Relaxed point defects in GaTeI (Pnma)

Each is one defect in a periodic cell, named by the atoms that it adds and removes. Nearby atoms may have rearranged, and its site needn't be the most stable one. Unless it was free, the lattice is the bulk crystal's, which may come from another functional.

Sb in place of one Te atom (Ga16I16SbTe15, charge +1), loosely relaxed in HSE06:
48
Lattice="0 8.3041 -5.9776 0 -8.3041 -5.9776 -16.8614 0 0" pbc="T T T"
I -1.146 1.032 -10.65
Te -5.47 1.042 -10.58
Sb -13.233 1.037 -10.164
I -10.374 1.043 -10.101
Ga -3.232 -3.119 -9.225
Ga -3.227 1.04 -9.213
Ga -13.604 -1.172 -8.656
Ga -13.608 3.244 -8.652
I -7.296 -5.206 -7.628
Te -2.931 -5.187 -7.584
Te -11.288 -5.049 -7.585
I -7.303 -1.046 -7.63
Te -2.939 -1.043 -7.588
I -7.303 3.114 -7.63
Te -2.941 3.124 -7.589
I -15.746 -0.992 -7.374
I -15.746 3.094 -7.36
Te -11.37 -1.091 -7.265
Te -11.369 3.161 -7.266
I -15.584 -5.229 -7.174
Ga -11.806 -7.272 -6.387
Ga -5.183 -5.184 -6.234
Ga -5.192 -1.027 -6.236
Ga -5.193 3.112 -6.235
Ga -5.181 7.268 -6.234
Ga -11.665 -3.183 -5.678
Ga -11.706 1.036 -5.687
Ga -11.666 5.251 -5.675
Te -5.483 -3.106 -4.602
I -1.129 -3.112 -4.648
Te -5.486 1.042 -4.594
I -1.122 1.032 -4.634
Te -5.485 5.192 -4.602
I -1.13 5.175 -4.649
Te -13.974 -3.128 -4.423
Te -13.979 1.034 -4.388
Te -13.976 5.198 -4.426
I -9.545 -3.277 -4.327
I -9.595 1.046 -4.305
I -9.545 5.365 -4.33
Ga -3.231 -3.103 -3.246
Ga -3.231 1.041 -3.241
Ga -13.644 -1.063 -2.804
Ga -13.649 3.135 -2.806
I -7.293 -1.039 -1.653
Te -11.285 -1.192 -1.605
Te -2.929 -1.033 -1.605
I -15.578 -0.979 -1.191

Sb in place of one Te atom (Ga16I16SbTe15, atomic moments summing to 0.6 μB), relaxed in HSE06:
48
Lattice="0 8.3041 -5.9776 0 -8.3041 -5.9776 -16.8614 0 0" pbc="T T T"
Te -5.498 1.042 -10.552
I -1.137 1.031 -10.623
Sb -13.799 1.033 -10.346
I -9.586 1.044 -10.288
Ga -3.243 -3.111 -9.205
Ga -3.238 1.042 -9.209
Ga -13.747 -1.082 -8.753
Ga -13.744 3.146 -8.754
I -7.272 -5.201 -7.636
Te -2.935 -5.185 -7.568
I -7.299 -1.043 -7.629
Te -2.951 -1.031 -7.569
I -7.301 3.109 -7.631
Te -2.95 3.116 -7.568
Te -11.285 -5.161 -7.393
Te -11.466 -1.048 -7.391
Te -11.464 3.114 -7.392
I -15.811 -1.065 -7.305
I -15.81 3.149 -7.307
I -15.547 -5.251 -7.12
Ga -5.189 -5.189 -6.214
Ga -5.208 -1.034 -6.22
Ga -5.208 3.119 -6.222
Ga -5.19 7.273 -6.216
Ga -11.623 -7.272 -5.817
Ga -11.737 1.033 -5.767
Ga -11.684 -3.118 -5.73
Ga -11.691 5.18 -5.73
Te -5.497 -3.113 -4.58
I -1.144 -3.115 -4.634
Te -5.498 1.043 -4.582
I -1.133 1.031 -4.611
Te -5.497 5.197 -4.582
I -1.147 5.175 -4.633
Te -13.948 -3.053 -4.376
I -9.635 1.042 -4.36
Te -13.954 5.115 -4.372
I -9.579 -3.105 -4.34
Te -13.958 1.031 -4.343
I -9.587 5.196 -4.337
Ga -3.241 -3.11 -3.229
Ga -3.242 1.04 -3.226
Ga -13.551 -1.028 -2.722
Ga -13.549 3.091 -2.72
I -7.276 -1.041 -1.656
Te -2.934 -1.037 -1.589
Te -11.289 -1.081 -1.414
I -15.56 -0.975 -1.161

Sb in place of one Te atom (Ga16I16SbTe15, charge -1), relaxed in HSE06:
48
Lattice="0 8.3041 -5.9776 0 -8.3041 -5.9776 -16.8614 0 0" pbc="T T T"
Te -5.499 1.043 -10.564
I -1.133 1.034 -10.605
Sb -14.09 1.028 -10.445
I -9.56 1.042 -10.342
Ga -3.23 -3.108 -9.216
Ga -3.235 1.04 -9.221
Ga -13.647 -0.915 -8.764
Ga -13.661 2.976 -8.765
I -7.273 -5.193 -7.649
Te -2.934 -5.188 -7.574
I -7.28 -1.041 -7.635
Te -2.932 -1.033 -7.573
I -7.281 3.106 -7.636
Te -2.934 3.116 -7.574
I -15.726 -5.178 -7.367
Te -11.391 -1.048 -7.361
Te -11.401 3.11 -7.362
Te -11.35 -5.209 -7.343
I -15.711 -1.075 -7.256
I -15.723 3.16 -7.262
Ga -5.194 -5.186 -6.228
Ga -5.192 -1.034 -6.23
Ga -5.193 3.119 -6.231
Ga -5.196 7.27 -6.228
Ga -11.673 -3.123 -5.734
Ga -11.648 1.033 -5.743
Ga -11.673 5.187 -5.737
Ga -11.778 -7.27 -5.649
I -1.149 -3.118 -4.652
I -1.159 1.035 -4.666
Te -5.49 -3.109 -4.586
Te -5.492 1.043 -4.588
Te -5.491 5.194 -4.585
I -1.146 5.183 -4.649
Te -13.883 1.036 -4.358
I -9.545 5.189 -4.354
Te -13.888 -3.133 -4.342
I -9.547 -3.114 -4.349
I -9.554 1.042 -4.316
Te -13.887 5.194 -4.341
Ga -3.23 -3.114 -3.238
Ga -3.232 1.041 -3.241
Ga -13.582 -1.058 -2.747
Ga -13.577 3.124 -2.741
I -7.275 -1.049 -1.671
Te -2.936 -1.032 -1.597
I -15.732 -1.041 -1.399
Te -11.359 -1.03 -1.368
